Relaxed point defects in Pd3Te4 (C2/m)

Each is one defect in a periodic cell, named by the atoms that it adds and removes. Nearby atoms may have rearranged, and its site needn't be the most stable one. Unless it was free, the lattice is the bulk crystal's, which may come from another functional.

One interstitial Be atom (BePd30Te40), relaxed in r2SCAN with the lattice free:
71
Lattice="-2.9695 10.431 -5.989 0 20.862 0 19.2943 -20.8619 12.0357" pbc="T T T"
Pd -0.596 10.429 -4.353
Pd -0.55 14.607 -4.351
Pd -0.534 18.761 -4.366
Pd -0.534 22.958 -4.366
Pd -0.55 27.112 -4.351
Te 0.104 8.341 -2.778
Te 0.104 12.517 -2.778
Te 0.119 16.683 -2.753
Te 0.119 25.037 -2.753
Te -0.032 20.86 -2.732
Te 1.893 6.25 -0.159
Te 1.916 10.429 -0.171
Te 1.893 14.608 -0.159
Te 1.863 2.086 -0.147
Te 1.863 18.772 -0.147
Pd 0.028 8.335 -0.036
Pd 0.028 12.522 -0.036
Pd 6.685 2.135 0.063
Te 4.789 8.324 0.146
Te 4.789 12.534 0.146
Pd 6.685 18.723 0.063
Te 4.787 4.177 0.181
Te 4.787 16.681 0.181
Te 4.834 -0.002 0.267
Pd 9.118 -2.101 1.7
Pd 9.118 2.096 1.7
Pd 9.097 6.252 1.673
Pd 9.097 14.606 1.673
Te 6.171 10.429 2.684
Te 6.571 -2.109 2.799
Te 6.571 2.104 2.799
Te 6.536 6.258 2.77
Te 6.536 14.6 2.77
Te 9.81 -4.19 3.279
Te 9.809 -0.002 3.276
Te 9.81 4.185 3.279
Te 9.805 8.333 3.286
Te 9.805 12.525 3.286
Be 8.287 10.429 3.752
Pd 7.223 -4.191 4.364
Pd 7.246 -0.002 4.36
Pd 7.223 4.186 4.364
Pd 7.191 8.357 4.388
Pd 7.191 12.501 4.388
Te 11.538 -6.247 5.887
Te 11.563 -2.077 5.879
Te 11.563 2.073 5.879
Te 11.538 6.243 5.887
Te 11.525 10.429 5.918
Pd 16.305 -6.254 6.05
Pd 9.651 -4.179 6.019
Pd 9.692 -0.002 6.009
Pd 9.651 4.174 6.019
Pd 16.305 6.25 6.05
Pd 16.268 -10.433 6.065
Te 14.523 -0.002 6.132
Te 14.407 -8.338 6.192
Te 14.431 -4.168 6.188
Te 14.431 4.164 6.188
Te 14.407 8.333 6.192
Pd 12.22 -0.002 7.61
Te 16.183 -14.611 8.79
Te 16.164 -10.433 8.805
Te 16.183 -6.256 8.79
Te 16.226 -2.096 8.776
Te 16.226 2.092 8.776
Pd 16.857 -16.687 10.384
Pd 16.868 -12.52 10.368
Pd 16.868 -8.346 10.368
Pd 16.857 -4.179 10.384
Pd 16.788 -0.002 10.4
